Relaxed structures from a DFT study of these cases:
- a 2-atom Au cluster on Ru(0001)
- a single Au adatom on Ru(0001)
- a 3-atom Au cluster on Ru(0001)
- a 4-atom Au cluster on Ru(0001)
- a 5-atom Au cluster on Ru(0001)
- a 6-atom Au cluster on Ru(0001)

They can include metastable forms and reference structures, such as a clean host or a free molecule. Learned potentials proposed many of the starting structures, and made any amorphous part.

A slab (Au3Ru64), relaxed in r2SCAN+rVV10 with the first 32 atoms held:
67
Lattice="10.7864 0 0 5.3932 9.3413 0 0 0 24.9" pbc="T T F"
Ru 0 0 2
Ru 2.697 0 2
Ru 5.393 0 2
Ru 8.09 0 2
Ru 1.348 2.335 2
Ru 4.045 2.335 2
Ru 6.742 2.335 2
Ru 9.438 2.335 2
Ru 2.697 4.671 2
Ru 5.393 4.671 2
Ru 8.09 4.671 2
Ru 10.786 4.671 2
Ru 4.045 7.006 2
Ru 6.742 7.006 2
Ru 9.438 7.006 2
Ru 12.135 7.006 2
Ru 2.697 1.557 4.127
Ru 5.393 1.557 4.127
Ru 8.09 1.557 4.127
Ru 10.786 1.557 4.127
Ru 4.045 3.892 4.127
Ru 6.742 3.892 4.127
Ru 9.438 3.892 4.127
Ru 12.135 3.892 4.127
Ru 5.393 6.228 4.127
Ru 8.09 6.228 4.127
Ru 10.786 6.228 4.127
Ru 13.483 6.228 4.127
Ru 6.742 8.563 4.127
Ru 9.438 8.563 4.127
Ru 12.135 8.563 4.127
Ru 14.831 8.563 4.127
Ru 10.778 0.002 6.24
Ru 4.041 2.338 6.24
Ru 12.126 2.34 6.244
Ru 5.395 4.677 6.242
Ru 13.475 4.676 6.244
Ru 6.742 7.006 6.244
Ru 14.825 7.013 6.241
Ru 8.085 9.337 6.242
Ru 6.75 2.329 6.252
Ru 9.44 2.335 6.26
Ru 8.097 4.67 6.261
Ru 10.788 4.669 6.261
Ru 9.442 7 6.261
Ru 12.136 7.004 6.259
Ru 10.796 9.337 6.252
Ru 13.484 9.34 6.254
Ru 5.418 1.542 8.307
Ru 2.683 1.557 8.302
Ru 8.094 1.555 8.307
Ru 10.779 1.56 8.306
Ru 4.039 3.905 8.302
Ru 6.775 3.886 8.304
Ru 9.444 3.889 8.31
Ru 12.129 3.896 8.305
Ru 8.095 6.224 8.317
Ru 10.792 6.224 8.31
Ru 13.477 6.233 8.306
Ru 5.399 6.257 8.305
Ru 6.72 8.544 8.305
Ru 9.46 8.536 8.304
Ru 12.139 8.561 8.307
Ru 14.837 8.56 8.305
Au 5.467 4.678 10.5
Au 8.121 9.275 10.501
Au 4.102 2.303 10.562

A slab (Au3Ru64), relaxed in r2SCAN+rVV10 with the first 32 atoms held:
67
Lattice="10.7864 0 0 5.3932 9.3413 0 0 0 24.9" pbc="T T F"
Ru 0 0 2
Ru 2.697 0 2
Ru 5.393 0 2
Ru 8.09 0 2
Ru 1.348 2.335 2
Ru 4.045 2.335 2
Ru 6.742 2.335 2
Ru 9.438 2.335 2
Ru 2.697 4.671 2
Ru 5.393 4.671 2
Ru 8.09 4.671 2
Ru 10.786 4.671 2
Ru 4.045 7.006 2
Ru 6.742 7.006 2
Ru 9.438 7.006 2
Ru 12.135 7.006 2
Ru 2.697 1.557 4.127
Ru 5.393 1.557 4.127
Ru 8.09 1.557 4.127
Ru 10.786 1.557 4.127
Ru 4.045 3.892 4.127
Ru 6.742 3.892 4.127
Ru 9.438 3.892 4.127
Ru 12.135 3.892 4.127
Ru 5.393 6.228 4.127
Ru 8.09 6.228 4.127
Ru 10.786 6.228 4.127
Ru 13.483 6.228 4.127
Ru 6.742 8.563 4.127
Ru 9.438 8.563 4.127
Ru 12.135 8.563 4.127
Ru 14.831 8.563 4.127
Ru 5.385 0.008 6.247
Ru 8.091 0.003 6.244
Ru 1.35 2.329 6.25
Ru 9.439 2.336 6.244
Ru 8.081 4.677 6.247
Ru 10.785 4.676 6.237
Ru 4.054 7.012 6.25
Ru 9.434 7.011 6.249
Ru 12.131 7.008 6.237
Ru 5.402 9.339 6.245
Ru 2.701 0 6.26
Ru 4.05 2.338 6.259
Ru 6.743 2.337 6.254
Ru 2.705 4.669 6.254
Ru 5.396 4.669 6.258
Ru 6.746 7.006 6.26
Ru 10.788 1.54 8.307
Ru 2.706 1.552 8.308
Ru 5.395 1.557 8.309
Ru 8.097 1.555 8.318
Ru 4.058 3.887 8.309
Ru 6.744 3.893 8.309
Ru 9.42 3.891 8.303
Ru 12.152 3.878 8.309
Ru 5.404 6.225 8.308
Ru 8.092 6.228 8.304
Ru 10.777 6.235 8.308
Ru 13.506 6.223 8.309
Ru 6.747 8.562 8.304
Ru 9.441 8.564 8.304
Ru 12.129 8.582 8.302
Ru 14.849 8.574 8.307
Au 10.715 3.104 10.52
Au 13.457 7.858 10.52
Au 12.1 5.473 10.578

A slab (Au3Ru64), relaxed in r2SCAN+rVV10 with the first 32 atoms held:
67
Lattice="10.7864 0 0 5.3932 9.3413 0 0 0 24.9" pbc="T T F"
Ru 0 0 2
Ru 2.697 0 2
Ru 5.393 0 2
Ru 8.09 0 2
Ru 1.348 2.335 2
Ru 4.045 2.335 2
Ru 6.742 2.335 2
Ru 9.438 2.335 2
Ru 2.697 4.671 2
Ru 5.393 4.671 2
Ru 8.09 4.671 2
Ru 10.786 4.671 2
Ru 4.045 7.006 2
Ru 6.742 7.006 2
Ru 9.438 7.006 2
Ru 12.135 7.006 2
Ru 2.697 1.557 4.127
Ru 5.393 1.557 4.127
Ru 8.09 1.557 4.127
Ru 10.786 1.557 4.127
Ru 4.045 3.892 4.127
Ru 6.742 3.892 4.127
Ru 9.438 3.892 4.127
Ru 12.135 3.892 4.127
Ru 5.393 6.228 4.127
Ru 8.09 6.228 4.127
Ru 10.786 6.228 4.127
Ru 13.483 6.228 4.127
Ru 6.742 8.563 4.127
Ru 9.438 8.563 4.127
Ru 12.135 8.563 4.127
Ru 14.831 8.563 4.127
Ru 0.003 0.001 6.246
Ru 4.041 2.331 6.242
Ru 6.756 2.33 6.243
Ru 12.129 2.337 6.239
Ru 5.398 4.681 6.242
Ru 6.746 7.01 6.245
Ru 14.83 7.014 6.239
Ru 8.091 9.34 6.245
Ru 8.094 0.002 6.253
Ru 9.441 2.335 6.253
Ru 8.097 4.671 6.256
Ru 10.79 4.675 6.256
Ru 13.483 4.673 6.252
Ru 9.445 7.005 6.262
Ru 12.136 7.005 6.257
Ru 10.792 9.339 6.256
Ru 2.682 1.54 8.315
Ru 5.412 1.533 8.305
Ru 8.089 1.56 8.307
Ru 10.799 1.556 8.306
Ru 4.041 3.897 8.304
Ru 6.774 3.892 8.305
Ru 9.443 3.889 8.308
Ru 12.133 3.894 8.307
Ru 8.096 6.229 8.315
Ru 10.793 6.226 8.314
Ru 13.482 6.231 8.307
Ru 5.402 6.252 8.315
Ru 6.744 8.564 8.305
Ru 9.442 8.56 8.315
Ru 12.142 8.564 8.308
Ru 14.84 8.556 8.306
Au 4.017 2.22 10.505
Au 5.48 4.756 10.505
Au 5.045 3.317 12.647

A slab (Au3Ru64), relaxed in r2SCAN+rVV10 with the first 32 atoms held:
67
Lattice="10.7864 0 0 5.3932 9.3413 0 0 0 24.9" pbc="T T F"
Ru 0 0 2
Ru 2.697 0 2
Ru 5.393 0 2
Ru 8.09 0 2
Ru 1.348 2.335 2
Ru 4.045 2.335 2
Ru 6.742 2.335 2
Ru 9.438 2.335 2
Ru 2.697 4.671 2
Ru 5.393 4.671 2
Ru 8.09 4.671 2
Ru 10.786 4.671 2
Ru 4.045 7.006 2
Ru 6.742 7.006 2
Ru 9.438 7.006 2
Ru 12.135 7.006 2
Ru 2.697 1.557 4.127
Ru 5.393 1.557 4.127
Ru 8.09 1.557 4.127
Ru 10.786 1.557 4.127
Ru 4.045 3.892 4.127
Ru 6.742 3.892 4.127
Ru 9.438 3.892 4.127
Ru 12.135 3.892 4.127
Ru 5.393 6.228 4.127
Ru 8.09 6.228 4.127
Ru 10.786 6.228 4.127
Ru 13.483 6.228 4.127
Ru 6.742 8.563 4.127
Ru 9.438 8.563 4.127
Ru 12.135 8.563 4.127
Ru 14.831 8.563 4.127
Ru 2.694 0.003 6.249
Ru 5.393 0.004 6.247
Ru 2.707 4.676 6.244
Ru 8.071 4.673 6.241
Ru 10.793 4.667 6.234
Ru 9.438 7.011 6.243
Ru 12.142 7.005 6.248
Ru 5.389 9.333 6.242
Ru 8.093 0.001 6.26
Ru 4.045 2.334 6.252
Ru 6.74 2.333 6.257
Ru 9.438 2.333 6.258
Ru 12.132 2.333 6.252
Ru 5.391 4.666 6.256
Ru 6.739 7.006 6.255
Ru 14.828 7.006 6.255
Ru 2.702 1.548 8.313
Ru 5.389 1.547 8.31
Ru 8.083 1.551 8.316
Ru 10.79 1.569 8.337
Ru 4.044 3.893 8.307
Ru 6.733 3.894 8.306
Ru 9.415 3.882 8.29
Ru 12.147 3.884 8.303
Ru 5.394 6.225 8.307
Ru 8.062 6.222 8.304
Ru 10.81 6.219 8.287
Ru 13.486 6.226 8.303
Ru 6.729 8.569 8.308
Ru 9.434 8.573 8.334
Ru 12.141 8.567 8.309
Ru 14.834 8.565 8.308
Au 10.711 3.218 10.506
Au 9.5 6.91 10.478
Au 10.01 5.05 12.238

A slab (Au3Ru64), relaxed in RPBE with the first 32 atoms held:
67
Lattice="10.9376 0 0 5.4688 9.4723 0 0 0 25.2491" pbc="T T F"
Ru 0 0 2.028
Ru 2.735 0 2.028
Ru 5.469 0 2.028
Ru 8.203 0 2.028
Ru 1.367 2.368 2.028
Ru 4.102 2.368 2.028
Ru 6.837 2.368 2.028
Ru 9.57 2.368 2.028
Ru 2.735 4.737 2.028
Ru 5.469 4.737 2.028
Ru 8.203 4.737 2.028
Ru 10.937 4.737 2.028
Ru 4.102 7.104 2.028
Ru 6.836 7.104 2.028
Ru 9.57 7.104 2.028
Ru 12.305 7.104 2.028
Ru 2.735 1.579 4.185
Ru 5.469 1.579 4.185
Ru 8.203 1.579 4.185
Ru 10.937 1.579 4.185
Ru 4.102 3.947 4.185
Ru 6.836 3.947 4.185
Ru 9.57 3.947 4.185
Ru 12.305 3.947 4.185
Ru 5.469 6.315 4.185
Ru 8.203 6.315 4.185
Ru 10.937 6.315 4.185
Ru 13.672 6.315 4.185
Ru 6.837 8.683 4.185
Ru 9.57 8.683 4.185
Ru 12.305 8.683 4.185
Ru 15.039 8.683 4.185
Ru 8.204 -0.001 6.339
Ru 10.929 0.002 6.326
Ru 4.098 2.37 6.33
Ru 6.843 2.362 6.34
Ru 9.573 2.368 6.345
Ru 12.298 2.372 6.332
Ru 5.47 4.742 6.33
Ru 8.21 4.735 6.347
Ru 10.94 4.735 6.346
Ru 13.666 4.74 6.332
Ru 6.836 7.104 6.331
Ru 9.575 7.099 6.347
Ru 12.306 7.103 6.344
Ru 15.033 7.111 6.326
Ru 8.199 9.468 6.33
Ru 10.947 9.469 6.34
Ru 2.722 1.575 8.423
Ru 5.494 1.564 8.421
Ru 8.207 1.577 8.417
Ru 10.929 1.582 8.416
Ru 6.868 3.943 8.419
Ru 9.577 3.943 8.419
Ru 4.099 3.96 8.423
Ru 12.297 3.951 8.416
Ru 5.474 6.343 8.417
Ru 8.21 6.311 8.426
Ru 10.944 6.312 8.42
Ru 13.665 6.321 8.416
Ru 6.814 8.664 8.417
Ru 9.59 8.657 8.419
Ru 12.309 8.681 8.417
Ru 15.044 8.68 8.414
Au 4.156 2.338 10.739
Au 5.555 4.766 10.68
Au 8.221 9.384 10.68

A slab (Au3Ru64), relaxed in PBEsol with the first 32 atoms held:
67
Lattice="10.7644 0 0 5.3822 9.3222 0 0 0 24.8492" pbc="T T F"
Ru 0 0 1.996
Ru 2.692 0 1.996
Ru 5.382 0 1.996
Ru 8.073 0 1.996
Ru 1.345 2.33 1.996
Ru 4.037 2.33 1.996
Ru 6.728 2.33 1.996
Ru 9.419 2.33 1.996
Ru 2.692 4.662 1.996
Ru 5.382 4.662 1.996
Ru 8.073 4.662 1.996
Ru 10.764 4.662 1.996
Ru 4.037 6.992 1.996
Ru 6.728 6.992 1.996
Ru 9.419 6.992 1.996
Ru 12.11 6.992 1.996
Ru 2.692 1.554 4.119
Ru 5.382 1.554 4.119
Ru 8.073 1.554 4.119
Ru 10.764 1.554 4.119
Ru 4.037 3.884 4.119
Ru 6.728 3.884 4.119
Ru 9.419 3.884 4.119
Ru 12.11 3.884 4.119
Ru 5.382 6.215 4.119
Ru 8.073 6.215 4.119
Ru 10.764 6.215 4.119
Ru 13.456 6.215 4.119
Ru 6.728 8.546 4.119
Ru 9.419 8.546 4.119
Ru 12.11 8.546 4.119
Ru 14.801 8.546 4.119
Ru 8.075 -0.001 6.24
Ru 10.757 0.002 6.228
Ru 4.034 2.332 6.228
Ru 6.736 2.324 6.24
Ru 9.421 2.33 6.245
Ru 12.102 2.335 6.231
Ru 5.384 4.667 6.23
Ru 8.08 4.661 6.248
Ru 10.767 4.66 6.247
Ru 13.448 4.666 6.231
Ru 6.729 6.991 6.232
Ru 9.423 6.986 6.248
Ru 12.112 6.99 6.245
Ru 14.796 6.998 6.228
Ru 8.069 9.318 6.231
Ru 10.774 9.319 6.24
Ru 5.409 1.538 8.294
Ru 2.675 1.555 8.289
Ru 8.079 1.551 8.29
Ru 10.757 1.557 8.291
Ru 4.028 3.898 8.289
Ru 6.762 3.878 8.291
Ru 9.425 3.881 8.293
Ru 12.102 3.889 8.29
Ru 5.388 6.244 8.292
Ru 8.079 6.212 8.303
Ru 10.77 6.211 8.293
Ru 13.45 6.22 8.291
Ru 6.705 8.526 8.292
Ru 9.442 8.519 8.291
Ru 12.115 8.543 8.29
Ru 14.806 8.543 8.289
Au 4.092 2.299 10.53
Au 5.448 4.659 10.469
Au 8.109 9.268 10.469

A slab (Au3Ru64), relaxed in RPBE with the first 32 atoms held:
67
Lattice="10.9376 0 0 5.4688 9.4723 0 0 0 25.2491" pbc="T T F"
Ru 0 0 2.028
Ru 2.735 0 2.028
Ru 5.469 0 2.028
Ru 8.203 0 2.028
Ru 1.367 2.368 2.028
Ru 4.102 2.368 2.028
Ru 6.837 2.368 2.028
Ru 9.57 2.368 2.028
Ru 2.735 4.737 2.028
Ru 5.469 4.737 2.028
Ru 8.203 4.737 2.028
Ru 10.937 4.737 2.028
Ru 4.102 7.104 2.028
Ru 6.836 7.104 2.028
Ru 9.57 7.104 2.028
Ru 12.305 7.104 2.028
Ru 2.735 1.579 4.185
Ru 5.469 1.579 4.185
Ru 8.203 1.579 4.185
Ru 10.937 1.579 4.185
Ru 4.102 3.947 4.185
Ru 6.836 3.947 4.185
Ru 9.57 3.947 4.185
Ru 12.305 3.947 4.185
Ru 5.469 6.315 4.185
Ru 8.203 6.315 4.185
Ru 10.937 6.315 4.185
Ru 13.672 6.315 4.185
Ru 6.837 8.683 4.185
Ru 9.57 8.683 4.185
Ru 12.305 8.683 4.185
Ru 15.039 8.683 4.185
Ru 0 -0.001 6.332
Ru 8.205 0 6.338
Ru 4.095 2.362 6.329
Ru 6.847 2.361 6.331
Ru 9.571 2.365 6.338
Ru 12.297 2.367 6.326
Ru 5.47 4.743 6.329
Ru 8.207 4.734 6.343
Ru 10.938 4.738 6.342
Ru 13.67 4.737 6.339
Ru 6.837 7.107 6.333
Ru 9.574 7.101 6.348
Ru 12.303 7.102 6.342
Ru 15.035 7.111 6.326
Ru 8.201 9.469 6.333
Ru 10.941 9.469 6.343
Ru 2.725 1.564 8.428
Ru 5.478 1.556 8.421
Ru 8.201 1.579 8.417
Ru 10.948 1.577 8.417
Ru 4.1 3.947 8.42
Ru 6.859 3.949 8.42
Ru 9.573 3.941 8.419
Ru 12.298 3.948 8.417
Ru 5.477 6.329 8.428
Ru 8.208 6.315 8.426
Ru 10.942 6.311 8.425
Ru 13.667 6.319 8.417
Ru 6.835 8.683 8.416
Ru 9.572 8.677 8.426
Ru 12.31 8.682 8.419
Ru 15.045 8.674 8.417
Au 4.06 2.256 10.694
Au 5.544 4.828 10.695
Au 4.923 3.472 12.934

A slab (Au3Ru64), relaxed in PBEsol with the first 32 atoms held:
67
Lattice="10.7644 0 0 5.3822 9.3222 0 0 0 24.8492" pbc="T T F"
Ru 0 0 1.996
Ru 2.692 0 1.996
Ru 5.382 0 1.996
Ru 8.073 0 1.996
Ru 1.345 2.33 1.996
Ru 4.037 2.33 1.996
Ru 6.728 2.33 1.996
Ru 9.419 2.33 1.996
Ru 2.692 4.662 1.996
Ru 5.382 4.662 1.996
Ru 8.073 4.662 1.996
Ru 10.764 4.662 1.996
Ru 4.037 6.992 1.996
Ru 6.728 6.992 1.996
Ru 9.419 6.992 1.996
Ru 12.11 6.992 1.996
Ru 2.692 1.554 4.119
Ru 5.382 1.554 4.119
Ru 8.073 1.554 4.119
Ru 10.764 1.554 4.119
Ru 4.037 3.884 4.119
Ru 6.728 3.884 4.119
Ru 9.419 3.884 4.119
Ru 12.11 3.884 4.119
Ru 5.382 6.215 4.119
Ru 8.073 6.215 4.119
Ru 10.764 6.215 4.119
Ru 13.456 6.215 4.119
Ru 6.728 8.546 4.119
Ru 9.419 8.546 4.119
Ru 12.11 8.546 4.119
Ru 14.801 8.546 4.119
Ru 0 -0.001 6.232
Ru 8.075 0 6.239
Ru 4.031 2.324 6.23
Ru 6.738 2.323 6.232
Ru 9.419 2.328 6.239
Ru 12.101 2.33 6.228
Ru 5.383 4.668 6.23
Ru 8.076 4.66 6.243
Ru 10.765 4.663 6.242
Ru 13.452 4.662 6.238
Ru 6.729 6.994 6.234
Ru 9.421 6.989 6.249
Ru 12.108 6.989 6.243
Ru 14.796 6.998 6.228
Ru 8.071 9.318 6.234
Ru 10.766 9.319 6.243
Ru 2.675 1.536 8.303
Ru 5.398 1.528 8.294
Ru 8.071 1.554 8.291
Ru 10.773 1.552 8.29
Ru 4.027 3.889 8.29
Ru 6.757 3.882 8.294
Ru 9.421 3.879 8.291
Ru 12.104 3.885 8.292
Ru 5.388 6.236 8.303
Ru 8.077 6.215 8.301
Ru 10.768 6.212 8.297
Ru 13.451 6.218 8.292
Ru 6.726 8.545 8.29
Ru 9.42 8.54 8.301
Ru 12.115 8.544 8.292
Ru 14.806 8.538 8.29
Au 4.013 2.234 10.48
Au 5.453 4.728 10.479
Au 4.945 3.359 12.643

A slab (Au4Ru64), relaxed in r2SCAN+rVV10 with the first 32 atoms held:
68
Lattice="10.7864 0 0 5.3932 9.3413 0 0 0 24.9" pbc="T T F"
Ru 0 0 2
Ru 2.697 0 2
Ru 5.393 0 2
Ru 8.09 0 2
Ru 1.348 2.335 2
Ru 4.045 2.335 2
Ru 6.742 2.335 2
Ru 9.438 2.335 2
Ru 2.697 4.671 2
Ru 5.393 4.671 2
Ru 8.09 4.671 2
Ru 10.786 4.671 2
Ru 4.045 7.006 2
Ru 6.742 7.006 2
Ru 9.438 7.006 2
Ru 12.135 7.006 2
Ru 2.697 1.557 4.127
Ru 5.393 1.557 4.127
Ru 8.09 1.557 4.127
Ru 10.786 1.557 4.127
Ru 4.045 3.892 4.127
Ru 6.742 3.892 4.127
Ru 9.438 3.892 4.127
Ru 12.135 3.892 4.127
Ru 5.393 6.228 4.127
Ru 8.09 6.228 4.127
Ru 10.786 6.228 4.127
Ru 13.483 6.228 4.127
Ru 6.742 8.563 4.127
Ru 9.438 8.563 4.127
Ru 12.135 8.563 4.127
Ru 14.831 8.563 4.127
Ru 2.692 0.005 6.248
Ru 5.394 0 6.233
Ru 8.096 0.006 6.249
Ru 4.039 2.342 6.248
Ru 6.751 2.342 6.247
Ru 9.446 2.33 6.24
Ru 12.131 2.34 6.246
Ru 8.089 4.673 6.248
Ru 10.788 4.667 6.248
Ru 9.437 7.003 6.243
Ru 0.004 0 6.26
Ru 2.701 4.673 6.259
Ru 5.394 4.676 6.257
Ru 4.049 7.004 6.261
Ru 6.73 7.011 6.252
Ru 12.142 7.004 6.252
Ru 2.681 1.57 8.306
Ru 5.396 1.592 8.299
Ru 8.109 1.567 8.302
Ru 10.79 1.56 8.297
Ru 4.046 3.895 8.314
Ru 6.75 3.899 8.318
Ru 9.437 3.872 8.301
Ru 12.139 3.89 8.301
Ru 5.392 6.231 8.313
Ru 8.069 6.223 8.306
Ru 10.805 6.219 8.31
Ru 13.493 6.226 8.311
Ru 6.739 8.562 8.308
Ru 9.416 8.562 8.302
Ru 12.166 8.551 8.305
Ru 14.835 8.563 8.311
Au 3.97 0.849 10.535
Au 6.824 0.802 10.535
Au 9.375 5.403 10.517
Au 10.789 7.746 10.609

A slab (Au4Ru64), relaxed in r2SCAN+rVV10 with the first 32 atoms held:
68
Lattice="10.7864 0 0 5.3932 9.3413 0 0 0 24.9" pbc="T T F"
Ru 0 0 2
Ru 2.697 0 2
Ru 5.393 0 2
Ru 8.09 0 2
Ru 1.348 2.335 2
Ru 4.045 2.335 2
Ru 6.742 2.335 2
Ru 9.438 2.335 2
Ru 2.697 4.671 2
Ru 5.393 4.671 2
Ru 8.09 4.671 2
Ru 10.786 4.671 2
Ru 4.045 7.006 2
Ru 6.742 7.006 2
Ru 9.438 7.006 2
Ru 12.135 7.006 2
Ru 2.697 1.557 4.127
Ru 5.393 1.557 4.127
Ru 8.09 1.557 4.127
Ru 10.786 1.557 4.127
Ru 4.045 3.892 4.127
Ru 6.742 3.892 4.127
Ru 9.438 3.892 4.127
Ru 12.135 3.892 4.127
Ru 5.393 6.228 4.127
Ru 8.09 6.228 4.127
Ru 10.786 6.228 4.127
Ru 13.483 6.228 4.127
Ru 6.742 8.563 4.127
Ru 9.438 8.563 4.127
Ru 12.135 8.563 4.127
Ru 14.831 8.563 4.127
Ru 2.699 0.006 6.246
Ru 5.402 0.006 6.249
Ru 10.782 0.006 6.249
Ru 6.743 2.329 6.248
Ru 9.441 2.329 6.249
Ru 8.092 4.664 6.242
Ru 10.798 4.676 6.25
Ru 6.733 7.013 6.245
Ru 9.451 7.013 6.245
Ru 12.142 7.011 6.25
Ru 14.828 7.01 6.25
Ru 13.485 9.333 6.249
Ru 1.354 2.337 6.258
Ru 4.043 2.337 6.258
Ru 2.699 4.669 6.26
Ru 5.386 4.676 6.25
Ru 2.699 1.55 8.32
Ru 8.091 1.538 8.303
Ru 5.397 1.556 8.309
Ru 10.786 1.555 8.309
Ru 4.044 3.895 8.316
Ru 6.708 3.875 8.307
Ru 9.475 3.876 8.307
Ru 12.139 3.895 8.316
Ru 5.371 6.226 8.308
Ru 8.092 6.243 8.287
Ru 10.812 6.226 8.308
Ru 13.485 6.23 8.304
Ru 6.738 8.588 8.306
Ru 9.445 8.588 8.306
Ru 12.138 8.561 8.297
Ru 14.831 8.561 8.297
Au 8.093 3.013 10.531
Au 8.092 7.89 10.54
Au 6.635 5.455 10.569
Au 9.549 5.455 10.57

A slab (Au4Ru64), relaxed in r2SCAN+rVV10 with the first 32 atoms held:
68
Lattice="10.7864 0 0 5.3932 9.3413 0 0 0 24.9" pbc="T T F"
Ru 0 0 2
Ru 2.697 0 2
Ru 5.393 0 2
Ru 8.09 0 2
Ru 1.348 2.335 2
Ru 4.045 2.335 2
Ru 6.742 2.335 2
Ru 9.438 2.335 2
Ru 2.697 4.671 2
Ru 5.393 4.671 2
Ru 8.09 4.671 2
Ru 10.786 4.671 2
Ru 4.045 7.006 2
Ru 6.742 7.006 2
Ru 9.438 7.006 2
Ru 12.135 7.006 2
Ru 2.697 1.557 4.127
Ru 5.393 1.557 4.127
Ru 8.09 1.557 4.127
Ru 10.786 1.557 4.127
Ru 4.045 3.892 4.127
Ru 6.742 3.892 4.127
Ru 9.438 3.892 4.127
Ru 12.135 3.892 4.127
Ru 5.393 6.228 4.127
Ru 8.09 6.228 4.127
Ru 10.786 6.228 4.127
Ru 13.483 6.228 4.127
Ru 6.742 8.563 4.127
Ru 9.438 8.563 4.127
Ru 12.135 8.563 4.127
Ru 14.831 8.563 4.127
Ru 0.01 0.001 6.244
Ru 2.691 0.001 6.244
Ru 6.744 2.353 6.243
Ru 5.393 4.679 6.244
Ru 8.095 4.679 6.244
Ru 4.051 7.002 6.244
Ru 6.743 7.007 6.243
Ru 9.436 7.001 6.244
Ru 10.774 9.335 6.243
Ru 13.5 9.335 6.243
Ru 4.043 2.339 6.254
Ru 9.444 2.339 6.254
Ru 12.137 2.343 6.263
Ru 10.794 4.669 6.262
Ru 13.481 4.67 6.263
Ru 12.137 7.003 6.254
Ru 2.692 1.559 8.311
Ru 5.377 1.569 8.297
Ru 8.11 1.569 8.297
Ru 10.795 1.559 8.311
Ru 4.043 3.898 8.311
Ru 6.743 3.918 8.312
Ru 9.445 3.899 8.311
Ru 12.136 3.893 8.316
Ru 5.397 6.23 8.305
Ru 8.09 6.229 8.306
Ru 10.786 6.223 8.311
Ru 13.487 6.223 8.311
Ru 12.137 8.543 8.297
Ru 6.744 8.562 8.305
Ru 9.419 8.552 8.312
Ru 14.854 8.552 8.312
Au 6.742 2.489 10.524
Au 10.657 9.266 10.524
Au 13.616 9.267 10.524
Au 6.743 0.78 12.601

A slab (Au4Ru64), relaxed in r2SCAN+rVV10 with the first 32 atoms held:
68
Lattice="10.7864 0 0 5.3932 9.3413 0 0 0 24.9" pbc="T T F"
Ru 0 0 2
Ru 2.697 0 2
Ru 5.393 0 2
Ru 8.09 0 2
Ru 1.348 2.335 2
Ru 4.045 2.335 2
Ru 6.742 2.335 2
Ru 9.438 2.335 2
Ru 2.697 4.671 2
Ru 5.393 4.671 2
Ru 8.09 4.671 2
Ru 10.786 4.671 2
Ru 4.045 7.006 2
Ru 6.742 7.006 2
Ru 9.438 7.006 2
Ru 12.135 7.006 2
Ru 2.697 1.557 4.127
Ru 5.393 1.557 4.127
Ru 8.09 1.557 4.127
Ru 10.786 1.557 4.127
Ru 4.045 3.892 4.127
Ru 6.742 3.892 4.127
Ru 9.438 3.892 4.127
Ru 12.135 3.892 4.127
Ru 5.393 6.228 4.127
Ru 8.09 6.228 4.127
Ru 10.786 6.228 4.127
Ru 13.483 6.228 4.127
Ru 6.742 8.563 4.127
Ru 9.438 8.563 4.127
Ru 12.135 8.563 4.127
Ru 14.831 8.563 4.127
Ru 5.397 0.013 6.244
Ru 1.347 2.327 6.245
Ru 4.044 2.343 6.246
Ru 5.396 4.671 6.25
Ru 4.054 7.011 6.247
Ru 6.735 7.005 6.245
Ru 9.418 7.011 6.241
Ru 12.154 7.002 6.233
Ru 2.701 0.003 6.256
Ru 8.101 0.002 6.251
Ru 10.786 0.005 6.26
Ru 6.744 2.341 6.251
Ru 9.445 2.336 6.264
Ru 2.7 4.672 6.252
Ru 8.087 4.666 6.251
Ru 10.791 4.662 6.25
Ru 2.688 1.563 8.306
Ru 5.399 1.573 8.33
Ru 8.097 1.559 8.315
Ru 10.792 1.558 8.31
Ru 4.052 3.887 8.314
Ru 6.742 3.892 8.31
Ru 9.437 3.885 8.317
Ru 12.147 3.904 8.331
Ru 5.4 6.23 8.306
Ru 8.06 6.218 8.316
Ru 10.783 6.213 8.264
Ru 13.496 6.224 8.309
Ru 6.737 8.567 8.309
Ru 9.425 8.573 8.31
Ru 12.166 8.564 8.282
Ru 14.839 8.564 8.305
Au 5.554 0.013 10.511
Au 12.081 5.517 10.527
Au 9.408 6.857 10.507
Au 11.323 7.392 12.308

A slab (Au4Ru64), relaxed in RPBE with the first 32 atoms held:
68
Lattice="10.9376 0 0 5.4688 9.4723 0 0 0 25.2491" pbc="T T F"
Ru 0 0 2.028
Ru 2.735 0 2.028
Ru 5.469 0 2.028
Ru 8.203 0 2.028
Ru 1.367 2.368 2.028
Ru 4.102 2.368 2.028
Ru 6.837 2.368 2.028
Ru 9.57 2.368 2.028
Ru 2.735 4.737 2.028
Ru 5.469 4.737 2.028
Ru 8.203 4.737 2.028
Ru 10.937 4.737 2.028
Ru 4.102 7.104 2.028
Ru 6.836 7.104 2.028
Ru 9.57 7.104 2.028
Ru 12.305 7.104 2.028
Ru 2.735 1.579 4.185
Ru 5.469 1.579 4.185
Ru 8.203 1.579 4.185
Ru 10.937 1.579 4.185
Ru 4.102 3.947 4.185
Ru 6.836 3.947 4.185
Ru 9.57 3.947 4.185
Ru 12.305 3.947 4.185
Ru 5.469 6.315 4.185
Ru 8.203 6.315 4.185
Ru 10.937 6.315 4.185
Ru 13.672 6.315 4.185
Ru 6.837 8.683 4.185
Ru 9.57 8.683 4.185
Ru 12.305 8.683 4.185
Ru 15.039 8.683 4.185
Ru 2.728 0.003 6.336
Ru 8.206 0.002 6.336
Ru 4.095 2.373 6.335
Ru 6.841 2.372 6.334
Ru 9.576 2.361 6.327
Ru 12.299 2.372 6.332
Ru 2.736 4.737 6.343
Ru 5.467 4.74 6.342
Ru 8.201 4.737 6.334
Ru 10.937 4.731 6.336
Ru 4.103 7.101 6.346
Ru 6.824 7.107 6.338
Ru 9.567 7.102 6.333
Ru 12.307 7.101 6.344
Ru 5.47 9.47 6.344
Ru 10.936 9.471 6.322
Ru 2.717 1.591 8.418
Ru 5.47 1.613 8.418
Ru 8.219 1.587 8.412
Ru 10.939 1.58 8.406
Ru 9.566 3.924 8.412
Ru 12.308 3.943 8.41
Ru 4.1 3.95 8.423
Ru 6.841 3.953 8.425
Ru 5.465 6.317 8.422
Ru 8.18 6.306 8.421
Ru 10.952 6.304 8.431
Ru 13.682 6.31 8.421
Ru 6.829 8.68 8.417
Ru 9.546 8.683 8.422
Ru 12.333 8.671 8.426
Ru 15.043 8.68 8.42
Au 6.946 0.832 10.716
Au 4.007 0.887 10.711
Au 9.49 5.437 10.695
Au 10.939 7.847 10.785
